Relaxed structures from a DFT study of these cases:
- a 2-atom Fe cluster on graphene
- a single Fe adatom on graphene
- a 3-atom Fe cluster on graphene
- a 4-atom Fe cluster on graphene
- a 5-atom Fe cluster on graphene
- a 6-atom Fe cluster on graphene

They can include metastable forms and reference structures, such as a clean host or a free molecule. Learned potentials proposed many of the starting structures, and made any amorphous part.

A slab (C50Fe3, net moment 8 μB), relaxed in rev-vdW-DF2:
53
Lattice="12.3195 0 0 6.1598 10.669 0 0 0 18.5679" pbc="T T F"
C 11.078 6.388 1.946
C 13.562 6.388 1.945
C 12.32 7.104 1.882
C 12.319 8.543 1.885
C 0 0.002 2.038
C 2.46 0.004 2.023
C 4.925 0.012 1.995
C 7.394 0.012 1.999
C 9.86 0.004 2.027
C 1.231 0.713 2.032
C 3.694 0.716 2.017
C 6.16 0.717 2
C 8.626 0.716 2.022
C 11.089 0.713 2.035
C 1.232 2.134 2.026
C 3.696 2.135 2.026
C 6.16 2.136 2.022
C 8.623 2.135 2.03
C 11.088 2.134 2.028
C 2.464 2.844 2.024
C 4.928 2.845 2.028
C 7.392 2.845 2.03
C 9.856 2.844 2.028
C 12.32 2.843 2.017
C 2.467 4.263 2.012
C 4.929 4.266 2.032
C 7.39 4.266 2.034
C 9.853 4.263 2.015
C 12.32 4.262 1.99
C 3.7 4.975 2.02
C 6.16 4.978 2.037
C 8.619 4.975 2.023
C 11.085 4.967 1.988
C 13.554 4.968 1.984
C 3.708 6.396 2.018
C 6.16 6.399 2.038
C 8.612 6.396 2.019
C 4.932 7.112 2.033
C 7.388 7.112 2.033
C 9.842 7.109 1.978
C 14.797 7.108 1.978
C 4.932 8.536 2.034
C 7.388 8.537 2.033
C 9.841 8.54 1.979
C 14.798 8.539 1.983
C 6.16 9.249 2.039
C 8.612 9.252 2.02
C 11.078 9.259 1.955
C 13.561 9.259 1.961
C 16.027 9.252 2.023
Fe 11.222 7.82 3.73
Fe 13.418 7.865 3.749
Fe 12.304 7.721 5.677

A slab (C50Fe4, net moment 13 μB), relaxed in r2SCAN+rVV10:
54
Lattice="12.2745 0 0 6.1372 10.63 0 0 0 18.5" pbc="T T F"
C 3.675 0.706 1.876
C 6.149 0.701 1.916
C 3.671 2.133 1.916
C 6.145 2.127 1.872
C 4.906 2.839 1.875
C 11.051 10.625 1.878
C -0.001 0.001 2.022
C 2.445 -0.001 1.967
C 1.215 0.711 1.995
C 8.601 0.706 1.996
C 11.046 0.709 2.025
C 8.606 2.123 1.99
C 11.048 2.126 2.025
C 13.493 2.129 1.998
C 2.442 2.84 1.978
C 7.376 2.835 1.962
C 9.821 2.833 2.019
C 12.269 2.837 2.022
C 4.905 4.263 1.961
C 7.372 4.259 2.002
C 9.822 4.254 2.036
C 12.273 4.255 2.03
C 14.723 4.259 1.996
C 3.673 4.967 1.994
C 6.139 4.968 2.006
C 8.598 4.964 2.041
C 11.045 4.961 2.041
C 13.496 4.963 2.023
C 6.138 6.386 2.044
C 11.048 6.378 2.04
C 13.503 6.38 2.029
C 15.956 6.38 2.025
C 4.909 7.088 2.039
C 9.818 7.08 2.044
C 12.275 7.085 2.027
C 14.728 7.085 2.029
C 4.912 8.504 2.042
C 7.36 8.501 2.042
C 9.818 8.497 2.008
C 12.283 8.499 1.999
C 14.735 8.502 2.024
C 6.135 9.211 2.038
C 8.585 9.206 2.005
C 11.051 9.201 1.967
C 13.508 9.206 1.999
C 15.959 9.21 2.031
C 13.514 10.624 1.978
C 15.963 10.627 2.022
C 8.594 6.378 2.054
C 7.362 7.086 2.054
Fe 5.962 3.217 3.82
Fe 10.031 10.318 3.862
Fe 5.88 0.914 4.409
Fe 3.974 2.006 4.392

A slab (C50Fe4, net moment 13 μB), relaxed in r2SCAN+rVV10:
54
Lattice="12.2745 0 0 6.1372 10.63 0 0 0 18.5" pbc="T T F"
C 2.456 0.02 2.021
C 4.916 0.009 2.012
C 7.368 0.002 1.991
C 9.818 0.002 1.982
C 12.269 0.008 1.998
C 1.226 0.717 1.991
C 3.682 0.715 1.996
C 6.139 0.71 1.994
C 8.591 0.708 1.984
C 11.042 0.711 1.983
C 1.229 2.131 1.97
C 3.682 2.13 1.972
C 6.138 2.126 1.979
C 8.593 2.123 1.982
C 11.048 2.127 1.976
C 2.454 2.836 1.966
C 4.908 2.832 1.971
C 7.363 2.827 1.979
C 9.818 2.829 1.983
C 12.272 2.833 1.968
C 4.907 4.247 1.971
C 7.366 4.24 1.989
C 9.825 4.244 1.999
C 2.456 4.253 1.964
C 12.278 4.25 1.971
C 6.132 4.946 1.99
C 8.594 4.938 2.013
C 3.678 4.957 1.967
C 11.054 4.957 1.993
C 13.502 4.959 1.967
C 6.125 6.371 2.019
C 11.066 6.37 2.024
C 13.505 6.375 1.973
C 15.951 6.378 1.971
C 4.894 7.089 1.99
C 12.28 7.083 1.998
C 14.726 7.086 1.972
C 12.286 8.505 2.014
C 14.73 8.504 1.98
C 17.173 8.51 1.99
C 6.118 9.225 2.014
C 11.063 9.222 2.034
C 13.504 9.214 1.995
C 15.949 9.215 1.98
C 8.596 6.363 2.076
C 7.357 7.082 2.075
C 9.834 7.081 2.114
C 7.353 8.515 2.075
C 9.835 8.514 2.079
C 8.594 9.229 2.11
Fe 8.624 6.448 4.208
Fe 7.434 8.49 4.21
Fe 9.725 8.454 4.225
Fe 6.28 6.455 4.268

A slab (C50Fe4, net moment 11 μB), relaxed in r2SCAN+rVV10:
54
Lattice="12.2745 0 0 6.1372 10.63 0 0 0 18.5" pbc="T T F"
C 7.367 0.001 1.797
C 6.125 0.715 1.906
C 8.604 0.716 1.901
C 13.502 9.199 1.906
C 0.006 0.002 2.02
C 2.451 0.002 2.02
C 4.889 -0.001 1.969
C 9.842 -0.001 1.962
C 1.226 0.711 2.024
C 3.666 0.714 2.004
C 11.06 0.713 2
C 1.228 2.128 2.021
C 3.675 2.131 2.006
C 6.129 2.146 1.97
C 8.603 2.146 1.962
C 11.055 2.131 2.001
C 2.45 2.836 2.02
C 4.897 2.843 2.007
C 9.83 2.844 1.999
C 12.277 2.836 2.017
C 7.363 2.853 1.979
C 2.455 4.252 2.024
C 4.908 4.257 2.026
C 7.366 4.269 2.021
C 9.824 4.257 2.02
C 12.276 4.252 2.021
C 3.68 4.959 2.029
C 6.135 4.965 2.031
C 8.592 4.965 2.028
C 11.048 4.958 2.024
C 13.501 4.956 2.02
C 3.686 6.374 2.026
C 6.14 6.379 2.04
C 8.592 6.38 2.037
C 11.047 6.374 2.02
C 13.503 6.37 2.006
C 4.912 7.083 2.032
C 7.364 7.086 2.042
C 9.815 7.083 2.027
C 12.271 7.07 2.004
C 14.73 7.071 2.008
C 4.926 8.497 2.022
C 7.366 8.503 2.037
C 9.807 8.497 2.018
C 12.264 8.486 1.97
C 14.743 8.487 1.97
C 6.141 9.21 2.028
C 8.586 9.211 2.027
C 11.031 9.203 1.973
C 15.972 9.203 1.98
Fe 7.368 1.337 3.775
Fe 12.361 9.974 3.765
Fe 14.659 9.967 3.777
Fe 7.372 0.008 5.673

A slab (C50Fe4, net moment 11 μB), relaxed in r2SCAN+rVV10:
54
Lattice="12.2745 0 0 6.1372 10.63 0 0 0 18.5" pbc="T T F"
C 6.14 0.688 1.934
C 3.663 2.12 1.939
C 6.148 2.122 1.913
C 4.9 2.841 1.92
C 7.383 2.835 1.948
C 0 0 2.015
C 9.827 -0.001 1.996
C 1.22 0.706 2.007
C 3.669 0.694 1.98
C 8.604 0.707 1.972
C 11.048 0.709 2.002
C 8.613 2.123 1.956
C 11.051 2.126 1.997
C 13.492 2.127 2.004
C 2.437 2.842 1.983
C 9.824 2.834 1.985
C 12.27 2.837 2.005
C 4.903 4.271 1.958
C 7.376 4.259 2.005
C 9.825 4.255 2.013
C 12.274 4.256 2.005
C 14.723 4.263 1.972
C 3.669 4.973 1.965
C 6.138 4.972 2.015
C 8.604 4.967 2.034
C 11.047 4.963 2.018
C 13.495 4.965 1.995
C 6.138 6.393 2.042
C 8.596 6.381 2.049
C 11.048 6.379 2.029
C 13.502 6.381 2.005
C 15.956 6.383 1.996
C 4.909 7.091 2.022
C 9.819 7.085 2.042
C 12.273 7.085 2.018
C 14.727 7.086 2.005
C 4.912 8.507 2.024
C 7.363 8.505 2.042
C 9.818 8.5 2.035
C 12.278 8.498 2.013
C 14.735 8.502 2.013
C 6.136 9.213 2.03
C 8.588 9.207 2.033
C 11.044 9.199 2.015
C 13.506 9.202 2.011
C 15.958 9.212 2.011
C 8.584 10.622 2.01
C 11.042 10.614 1.984
C 13.517 10.62 1.987
C 7.364 7.089 2.051
Fe 6.059 3.372 3.738
Fe 6.04 1.055 4.028
Fe 4.051 2.23 4.026
Fe 5.46 2.322 5.805

A slab (C50Fe4, net moment 12.7 μB), relaxed in r2SCAN+rVV10:
54
Lattice="12.2745 0 0 6.1372 10.63 0 0 0 18.5" pbc="T T F"
C 3.675 0.706 1.877
C 6.15 0.701 1.913
C 3.669 2.133 1.922
C 6.145 2.127 1.867
C 4.908 2.842 1.874
C 11.049 10.622 1.87
C 12.273 0.001 2.024
C 1.215 0.712 1.994
C 8.602 0.706 1.986
C 11.048 0.709 2.022
C 8.604 2.122 1.987
C 11.046 2.126 2.022
C 13.492 2.129 1.992
C 2.442 2.842 1.972
C 7.377 2.835 1.958
C 9.821 2.833 2.021
C 12.269 2.838 2.018
C 4.904 4.264 1.96
C 7.37 4.258 2.015
C 9.82 4.254 2.044
C 12.271 4.254 2.026
C 14.722 4.26 1.989
C 3.673 4.97 1.988
C 6.14 4.968 2.014
C 11.045 4.962 2.044
C 13.496 4.964 2.015
C 11.046 6.377 2.043
C 13.502 6.379 2.02
C 15.955 6.379 2.019
C 4.911 7.088 2.042
C 12.276 7.086 2.021
C 14.729 7.086 2.019
C 4.912 8.503 2.043
C 9.817 8.496 2.018
C 12.284 8.495 1.989
C 14.735 8.501 2.014
C 6.136 9.211 2.045
C 8.587 9.206 2.019
C 11.052 9.201 1.962
C 13.509 9.206 1.986
C 15.96 9.211 2.024
C 8.58 10.629 1.967
C 13.514 10.623 1.966
C 15.962 10.627 2.015
C 8.599 4.964 2.057
C 6.137 6.386 2.056
C 8.594 6.377 2.072
C 7.363 7.087 2.072
C 9.82 7.079 2.058
C 7.358 8.501 2.059
Fe 5.969 3.238 3.793
Fe 10.015 10.257 3.819
Fe 5.855 0.898 4.345
Fe 3.966 1.987 4.283

A slab (C50Fe4, net moment 12.7 μB), relaxed in r2SCAN+rVV10:
54
Lattice="12.2745 0 0 6.1372 10.63 0 0 0 18.5" pbc="T T F"
C 7.372 0.006 1.988
C 9.82 0.001 1.961
C 12.267 0.006 1.987
C 1.211 0.719 2.021
C 6.154 0.719 2.023
C 8.595 0.712 1.964
C 11.044 0.712 1.964
C 3.682 2.146 2.033
C 6.144 2.13 1.997
C 8.593 2.128 1.963
C 11.046 2.128 1.962
C 13.495 2.13 1.996
C 2.451 2.843 2.011
C 4.913 2.843 2.012
C 7.368 2.835 1.972
C 9.82 2.837 1.96
C 12.271 2.835 1.971
C 9.82 4.248 1.969
C 4.909 4.255 1.992
C 7.362 4.251 1.974
C 12.277 4.251 1.973
C 14.729 4.255 1.991
C 3.682 4.962 1.987
C 6.136 4.96 1.981
C 8.588 4.954 1.978
C 11.051 4.954 1.977
C 13.503 4.96 1.98
C 3.682 6.377 1.979
C 6.13 6.373 1.982
C 8.58 6.367 2.001
C 11.059 6.367 2
C 13.509 6.374 1.98
C 4.906 7.086 1.979
C 7.352 7.079 1.998
C 9.819 7.07 2.026
C 12.287 7.079 1.995
C 14.733 7.086 1.978
C 7.342 8.495 2.018
C 12.298 8.495 2.016
C 14.735 8.502 1.978
C 17.179 8.502 1.979
C 6.127 9.212 1.997
C 13.512 9.212 1.996
C 15.957 9.214 1.97
C 2.441 0.01 2.11
C 4.923 0.009 2.114
C 3.682 0.724 2.079
C 9.819 8.495 2.08
C 8.577 9.206 2.077
C 11.063 9.206 2.078
Fe 3.681 0.598 4.191
Fe 9.835 7.184 4.231
Fe 8.664 9.238 4.188
Fe 10.994 9.258 4.186

A slab (C50Fe4, net moment 10.8 μB), relaxed in r2SCAN+rVV10:
54
Lattice="12.2745 0 0 6.1372 10.63 0 0 0 18.5" pbc="T T F"
C 7.365 0 1.801
C 6.125 0.716 1.909
C 8.605 0.716 1.905
C 13.502 9.199 1.909
C 0.005 0.001 2.019
C 2.45 0.001 2.02
C 1.227 0.711 2.023
C 3.667 0.715 2.004
C 11.062 0.714 2.001
C 1.227 2.127 2.02
C 3.674 2.13 2.006
C 6.128 2.146 1.974
C 8.601 2.145 1.966
C 11.055 2.131 2.001
C 2.452 2.836 2.019
C 4.897 2.845 2.007
C 9.832 2.845 2.001
C 12.278 2.836 2.016
C 7.364 2.853 1.978
C 2.454 4.251 2.023
C 4.906 4.256 2.024
C 7.365 4.269 2.02
C 9.823 4.255 2.019
C 12.275 4.251 2.02
C 3.68 4.959 2.027
C 6.136 4.965 2.03
C 8.593 4.965 2.026
C 11.049 4.959 2.023
C 13.502 4.957 2.019
C 3.684 6.373 2.024
C 6.138 6.379 2.038
C 8.591 6.379 2.035
C 11.046 6.373 2.02
C 13.502 6.369 2.006
C 4.913 7.083 2.03
C 7.365 7.087 2.039
C 9.816 7.083 2.026
C 12.272 7.071 2.004
C 14.732 7.071 2.007
C 4.924 8.496 2.02
C 7.365 8.503 2.035
C 9.805 8.496 2.018
C 12.262 8.486 1.971
C 14.742 8.486 1.974
C 6.142 9.211 2.026
C 8.588 9.211 2.026
C 11.031 9.204 1.978
C 15.972 9.203 1.979
C 11.026 10.628 1.97
C 15.978 10.628 1.967
Fe 7.37 1.336 3.777
Fe 12.362 9.974 3.762
Fe 14.66 9.968 3.778
Fe 7.368 0.004 5.672

A slab (C50Fe4, net moment 10.8 μB), relaxed in r2SCAN+rVV10:
54
Lattice="12.2745 0 0 6.1372 10.63 0 0 0 18.5" pbc="T T F"
C 7.366 0.012 1.905
C 6.122 0.722 1.933
C 8.604 0.726 1.948
C 12.26 8.492 1.927
C 14.741 8.489 1.939
C 13.504 9.203 1.898
C 2.45 -0.001 2.041
C 4.893 0.003 1.984
C 9.83 0.005 2.005
C 1.227 0.71 2.049
C 3.67 0.713 2.02
C 11.06 0.716 2.04
C 1.228 2.126 2.036
C 3.677 2.131 2.015
C 6.135 2.143 1.986
C 8.598 2.147 1.96
C 11.052 2.128 2.021
C 2.454 2.835 2.022
C 4.904 2.843 2.01
C 7.37 2.846 1.971
C 9.822 2.84 1.993
C 12.277 2.835 2.027
C 12.276 4.25 2.012
C 2.457 4.25 2.005
C 4.909 4.256 2.01
C 7.366 4.258 1.996
C 9.82 4.255 2.005
C 3.682 4.958 2.001
C 6.138 4.962 2.008
C 8.594 4.962 2.006
C 11.047 4.957 2.013
C 13.503 4.954 1.997
C 3.684 6.373 1.985
C 6.139 6.377 2.02
C 8.591 6.378 2.019
C 11.041 6.37 2.01
C 13.508 6.366 1.968
C 4.914 7.084 2.013
C 7.364 7.086 2.03
C 9.814 7.081 2.012
C 12.273 7.069 1.984
C 14.736 7.068 1.951
C 4.922 8.496 2.035
C 7.363 8.502 2.046
C 9.808 8.5 2.016
C 8.586 9.212 2.04
C 11.029 9.209 1.98
C 15.968 9.208 2.003
C 0.003 0.002 2.054
C 6.14 9.211 2.052
Fe 14.546 9.928 3.708
Fe 6.38 0.412 4.024
Fe 12.554 8.733 4.017
Fe 13.37 9.899 5.784

A slab (C50Fe4, net moment 10 μB), relaxed in PBEsol:
54
Lattice="12.294 0 0 6.147 10.6469 0 0 0 18.5294" pbc="T T F"
C 3.676 0.701 1.777
C 6.159 2.138 1.787
C 4.919 2.854 1.781
C 11.063 10.632 1.783
C 6.162 0.701 1.882
C 3.673 2.138 1.871
C 2.439 2.85 1.937
C 4.911 4.274 1.948
C 8.589 10.645 1.948
C 13.543 10.636 1.943
C 12.293 0.002 2.035
C 1.21 0.716 1.982
C 8.62 0.704 1.972
C 11.065 0.711 2.028
C 8.625 2.123 1.99
C 11.064 2.128 2.029
C 13.509 2.135 1.966
C 7.393 2.841 1.955
C 9.837 2.837 2.04
C 12.287 2.844 2.013
C 7.383 4.266 2.047
C 12.289 4.262 2.034
C 14.741 4.268 1.966
C 3.673 4.982 1.982
C 6.149 4.978 2.044
C 13.515 4.972 2.014
C 13.524 6.389 2.028
C 15.979 6.388 2.034
C 12.297 7.098 2.039
C 14.752 7.097 2.027
C 9.833 8.508 2.045
C 12.308 8.504 1.988
C 14.761 8.514 2.014
C 8.599 9.221 2.043
C 11.072 9.212 1.953
C 13.535 9.218 1.97
C 15.987 9.224 2.033
C 15.99 10.642 2.015
C 9.837 4.261 2.084
C 8.616 4.973 2.117
C 11.062 4.97 2.077
C 6.146 6.399 2.113
C 8.608 6.387 2.144
C 11.064 6.386 2.083
C 4.919 7.1 2.078
C 7.374 7.099 2.142
C 9.837 7.088 2.116
C 4.92 8.516 2.073
C 7.367 8.514 2.113
C 6.146 9.225 2.078
Fe 5.943 3.207 3.536
Fe 10.047 10.313 3.532
Fe 5.871 0.88 4
Fe 3.948 1.989 3.984

A slab (C50Fe4, net moment 10.7 μB), relaxed in rev-vdW-DF2:
54
Lattice="12.3195 0 0 6.1598 10.669 0 0 0 18.5679" pbc="T T F"
C 1.214 0.715 1.949
C 3.685 0.711 1.903
C 11.095 9.229 1.941
C 8.605 10.666 1.933
C 11.093 10.66 1.905
C 12.314 0.001 1.985
C 6.177 0.715 1.956
C 8.633 0.712 2.015
C 11.086 0.713 2.001
C 6.171 2.144 2.018
C 8.63 2.136 2.026
C 11.085 2.134 2.006
C 13.539 2.135 1.967
C 3.691 2.151 1.956
C 9.857 2.846 2.027
C 12.314 2.847 1.996
C 2.45 2.855 1.992
C 4.931 2.861 2.016
C 7.401 2.852 2.041
C 4.929 4.279 2.038
C 9.856 4.269 2.043
C 12.317 4.268 2.016
C 14.779 4.276 2.018
C 3.694 4.986 2.026
C 11.087 4.978 2.032
C 13.548 4.981 2.018
C 3.696 6.403 2.027
C 11.087 6.398 2.026
C 13.553 6.4 2.01
C 4.928 7.113 2.038
C 9.856 7.101 2.045
C 12.322 7.109 1.997
C 14.784 7.111 2.01
C 4.927 8.534 2.024
C 7.381 8.529 2.038
C 9.855 8.525 2.008
C 12.333 8.522 1.96
C 14.788 8.532 1.997
C 6.156 9.244 2.016
C 8.615 9.24 2.003
C 13.559 9.237 1.971
C 16.017 9.245 2.01
C 13.567 10.662 1.992
C 16.019 10.667 2.011
C 7.394 4.272 2.059
C 6.162 4.983 2.057
C 8.625 4.98 2.061
C 6.159 6.403 2.057
C 8.624 6.399 2.063
C 7.39 7.111 2.06
Fe 10.01 10.2 3.727
Fe 5.837 0.727 4.07
Fe 3.815 1.839 4.067
Fe 4.414 0.52 5.794

A slab (C50Fe4, net moment 10 μB), relaxed in PBEsol:
54
Lattice="12.294 0 0 6.147 10.6469 0 0 0 18.5294" pbc="T T F"
C 7.376 0 1.723
C 6.136 0.716 1.869
C 8.617 0.716 1.872
C 13.524 9.215 1.869
C 0.004 0.002 2.033
C 2.455 0.002 2.032
C 1.229 0.713 2.038
C 3.671 0.717 2.009
C 11.081 0.716 2.011
C 1.229 2.13 2.036
C 3.68 2.134 2.014
C 6.138 2.15 1.962
C 8.614 2.15 1.963
C 11.073 2.134 2.015
C 2.455 2.841 2.033
C 12.297 2.841 2.033
C 4.903 2.85 2.01
C 7.376 2.858 1.972
C 9.849 2.85 2.011
C 2.458 4.258 2.036
C 4.913 4.261 2.032
C 7.376 4.277 2.029
C 9.839 4.261 2.033
C 12.295 4.258 2.036
C 3.685 4.967 2.038
C 6.146 4.973 2.039
C 8.607 4.973 2.04
C 11.067 4.967 2.038
C 13.523 4.965 2.033
C 3.688 6.383 2.032
C 6.148 6.389 2.049
C 8.605 6.389 2.049
C 11.065 6.383 2.032
C 13.523 6.379 2.014
C 4.921 7.095 2.039
C 9.832 7.095 2.039
C 12.291 7.08 2.009
C 14.755 7.08 2.01
C 4.934 8.508 2.029
C 7.377 8.517 2.049
C 9.819 8.508 2.028
C 12.281 8.5 1.96
C 14.766 8.5 1.962
C 6.152 9.226 2.04
C 8.602 9.226 2.039
C 11.049 9.218 1.97
C 15.998 9.218 1.972
C 11.043 10.644 1.96
C 16.004 10.644 1.963
C 7.376 7.098 2.052
Fe 7.38 1.322 3.649
Fe 12.384 9.99 3.641
Fe 14.669 9.99 3.649
Fe 7.376 0 5.53

A slab (C50Fe4, net moment 10.6 μB), relaxed in rev-vdW-DF2:
54
Lattice="12.3195 0 0 6.1598 10.669 0 0 0 18.5679" pbc="T T F"
C 7.391 0 1.772
C 6.15 0.717 1.897
C 8.633 0.717 1.899
C 13.551 9.235 1.897
C 0.004 0.002 2.031
C 2.46 0.001 2.031
C 1.232 0.714 2.035
C 3.682 0.717 2.011
C 11.101 0.717 2.01
C 1.232 2.135 2.033
C 3.689 2.138 2.015
C 11.095 2.138 2.013
C 6.152 2.152 1.973
C 8.631 2.152 1.971
C 2.461 2.847 2.03
C 12.322 2.847 2.029
C 4.916 2.854 2.013
C 7.392 2.862 1.983
C 9.867 2.854 2.01
C 2.463 4.267 2.034
C 4.925 4.27 2.034
C 7.392 4.284 2.031
C 9.859 4.271 2.031
C 12.32 4.267 2.033
C 3.694 4.978 2.038
C 6.158 4.983 2.04
C 8.625 4.983 2.039
C 11.09 4.978 2.035
C 13.552 4.976 2.03
C 3.697 6.397 2.034
C 6.161 6.402 2.049
C 8.623 6.402 2.048
C 11.087 6.397 2.031
C 13.552 6.393 2.015
C 4.931 7.11 2.04
C 9.852 7.11 2.038
C 12.317 7.098 2.011
C 14.786 7.098 2.013
C 4.941 8.527 2.031
C 7.392 8.534 2.048
C 9.842 8.527 2.029
C 12.308 8.52 1.97
C 14.795 8.52 1.973
C 6.164 9.245 2.039
C 8.619 9.245 2.038
C 11.073 9.238 1.981
C 16.03 9.238 1.983
C 11.068 10.667 1.97
C 16.035 10.667 1.971
C 7.392 7.113 2.052
Fe 7.397 1.332 3.777
Fe 12.41 10.012 3.762
Fe 14.706 10.009 3.777
Fe 7.392 0.002 5.663

A slab (C50Fe5, net moment 16.7 μB), relaxed in r2SCAN+rVV10:
55
Lattice="12.2745 0 0 6.1372 10.63 0 0 0 18.5" pbc="T T F"
C 7.365 4.25 1.947
C 4.91 4.25 1.944
C 6.138 4.956 1.947
C 4.915 0.004 1.984
C 7.36 0.003 1.987
C 3.698 0.717 2.007
C 6.138 0.712 1.967
C 8.578 0.714 2.013
C 3.689 2.129 1.976
C 6.137 2.127 1.955
C 8.586 2.128 1.981
C 11.044 2.142 2.014
C 13.505 2.145 2.007
C 2.458 2.843 1.976
C 4.912 2.836 1.951
C 7.363 2.834 1.954
C 9.815 2.841 1.982
C 12.275 2.848 1.988
C 9.819 4.254 1.962
C 12.274 4.259 1.965
C 14.73 4.255 1.957
C 3.684 4.959 1.95
C 8.591 4.957 1.954
C 11.047 4.962 1.965
C 13.502 4.962 1.961
C 3.682 6.373 1.969
C 6.139 6.368 1.976
C 8.591 6.371 1.974
C 11.049 6.376 1.976
C 13.499 6.376 1.972
C 4.907 7.074 1.993
C 7.368 7.069 2.002
C 9.825 7.08 1.99
C 12.274 7.085 1.98
C 14.724 7.08 1.984
C 9.835 8.495 2.004
C 12.274 8.502 1.991
C 14.713 8.496 2.009
C 8.606 9.206 2.035
C 11.054 9.213 1.996
C 13.495 9.212 1.999
C 2.469 0.004 2.089
C 9.806 0.005 2.094
C 12.273 0.011 2.146
C 1.234 0.727 2.086
C 11.04 0.726 2.089
C 4.901 8.487 2.063
C 7.374 8.489 2.095
C 6.135 9.204 2.141
C 15.944 9.205 2.053
Fe 8.524 9.225 4.196
Fe 16.038 9.308 4.24
Fe 1.243 0.605 4.307
Fe 6.174 9.175 4.27
Fe 11.121 0.627 4.373

A slab (C50Fe5, net moment 16.8 μB), relaxed in r2SCAN+rVV10:
55
Lattice="12.2745 0 0 6.1372 10.63 0 0 0 18.5" pbc="T T F"
C 4.909 0.008 1.922
C 11.045 9.205 1.923
C 2.444 0.004 1.988
C 7.376 0.005 1.985
C 9.823 0.001 2.026
C 12.272 0.001 2.028
C 1.217 0.715 2.018
C 3.676 0.721 1.967
C 6.144 0.722 1.957
C 8.602 0.714 2.014
C 11.046 0.711 2.03
C 3.681 2.138 1.987
C 6.139 2.137 1.983
C 8.595 2.129 2.011
C 11.047 2.127 2.025
C 13.499 2.129 2.015
C 2.453 2.839 2.004
C 4.909 2.841 1.988
C 7.366 2.838 2.001
C 9.82 2.835 2.018
C 12.273 2.836 2.019
C 2.455 4.254 2.008
C 4.91 4.255 2.005
C 7.364 4.253 2.009
C 9.82 4.252 2.01
C 12.275 4.252 2.009
C 3.682 4.961 2.01
C 6.137 4.961 2.011
C 8.592 4.959 2.008
C 11.047 4.957 2.001
C 13.502 4.959 2.006
C 3.684 6.377 2.016
C 6.137 6.377 2.02
C 8.591 6.374 2.002
C 11.047 6.372 1.982
C 13.504 6.374 1.995
C 4.91 7.086 2.024
C 7.362 7.083 2.015
C 9.818 7.074 1.982
C 12.276 7.076 1.975
C 14.732 7.084 2.006
C 4.91 8.502 2.029
C 7.354 8.498 2.018
C 9.812 8.491 1.965
C 12.282 8.491 1.953
C 14.74 8.498 2.01
C 6.134 9.212 2.028
C 8.581 9.209 1.987
C 13.513 9.208 1.982
C 15.96 9.212 2.025
Fe 9.851 9.931 3.878
Fe 12.248 9.913 3.873
Fe 11.064 8.571 5.455
Fe 4.991 0.376 5.622
Fe 13.06 9.695 6.029

A slab (C50Fe5, net moment 12 μB), relaxed in PBEsol:
55
Lattice="12.294 0 0 6.147 10.6469 0 0 0 18.5294" pbc="T T F"
C 12.295 0.006 1.851
C 1.238 0.725 1.874
C 11.056 0.724 1.876
C 3.7 2.136 1.94
C 6.147 2.13 1.93
C 8.594 2.136 1.941
C 4.922 2.841 1.927
C 7.372 2.841 1.927
C 4.919 4.257 1.94
C 7.375 4.257 1.94
C 6.147 4.96 1.939
C 6.146 9.218 1.897
C 2.477 0.011 2.032
C 4.924 0.003 2.006
C 7.37 0.003 2.008
C 9.818 0.011 2.034
C 3.709 0.721 1.982
C 6.147 0.712 1.972
C 8.585 0.721 1.984
C 11.057 2.155 1.96
C 13.531 2.156 1.961
C 2.471 2.852 1.968
C 9.823 2.852 1.968
C 12.294 2.858 1.988
C 2.463 4.263 2.005
C 9.831 4.263 2.004
C 12.294 4.269 2.033
C 3.692 4.966 1.989
C 8.602 4.966 1.988
C 11.063 4.97 2.045
C 13.525 4.97 2.046
C 3.69 6.38 2.03
C 6.147 6.372 1.969
C 8.604 6.38 2.028
C 4.917 7.072 2.016
C 7.377 7.072 2.015
C 11.066 6.385 2.083
C 13.522 6.385 2.084
C 9.839 7.09 2.085
C 12.294 7.095 2.098
C 14.748 7.09 2.086
C 4.916 8.497 2.066
C 7.378 8.498 2.065
C 9.858 8.504 2.101
C 12.294 8.515 2.089
C 14.73 8.504 2.103
C 8.621 9.22 2.069
C 11.073 9.227 2.073
C 13.515 9.227 2.074
C 15.967 9.22 2.074
Fe 6.151 9.32 3.836
Fe 1.136 0.751 3.855
Fe 11.128 0.768 3.86
Fe 8.379 9.423 4.012
Fe 16.226 9.423 4.022

A slab (C50Fe5, net moment 14.1 μB), relaxed in rev-vdW-DF2:
55
Lattice="12.3195 0 0 6.1598 10.669 0 0 0 18.5679" pbc="T T F"
C 6.16 0.712 1.94
C 6.16 2.134 1.925
C 4.93 2.844 1.929
C 7.39 2.845 1.93
C 4.928 4.265 1.937
C 7.391 4.266 1.937
C 6.159 4.971 1.942
C 4.934 0.001 1.963
C 7.386 0.002 1.966
C 3.711 0.719 1.982
C 8.608 0.719 1.985
C 3.703 2.137 1.956
C 8.617 2.137 1.958
C 11.083 2.159 2.03
C 13.556 2.159 2.028
C 2.468 2.854 1.984
C 9.851 2.855 1.986
C 12.319 2.862 2.018
C 9.854 4.273 1.976
C 12.32 4.278 1.995
C 14.785 4.272 1.975
C 3.698 4.976 1.963
C 8.622 4.976 1.962
C 11.087 4.981 1.991
C 13.553 4.982 1.991
C 3.696 6.394 1.999
C 6.16 6.389 1.987
C 8.623 6.394 1.995
C 11.089 6.4 2.001
C 13.55 6.401 2.002
C 4.925 7.092 2.029
C 7.394 7.091 2.025
C 9.861 7.106 2.016
C 12.319 7.111 2.003
C 14.778 7.107 2.019
C 9.874 8.524 2.033
C 12.319 8.533 1.996
C 14.764 8.525 2.037
C 11.095 9.246 1.997
C 13.543 9.246 1.999
C 2.483 0.006 2.071
C 9.837 0.006 2.075
C 12.319 0.009 2.115
C 1.242 0.728 2.085
C 11.078 0.728 2.087
C 4.919 8.516 2.131
C 7.401 8.516 2.127
C 6.159 9.238 2.107
C 8.641 9.241 2.086
C 15.997 9.241 2.095
Fe 6.158 9.181 4.119
Fe 1.221 0.584 4.189
Fe 11.12 0.595 4.192
Fe 8.503 9.337 4.186
Fe 16.136 9.36 4.199
